Relaxed crystal structures

In4SeS3 (Pmn21), relaxed in r2SCAN+rVV10:
{"group": "Pmn2_1", "cell": {"a": 7.869, "b": 9.598, "c": 6.394}, "sites": [["In", "2a", 0, 0.1213, 0], ["In", "2a", 0, 0.8678, 0.4901], ["In", "4b", 0.2256, 0.3443, 0.4647], ["Se", "2a", 0, 0.8606, 0.8985], ["S", "2a", 0, 0.1163, 0.3907], ["S", "4b", 0.2443, 0.2649, 0.8924]]}
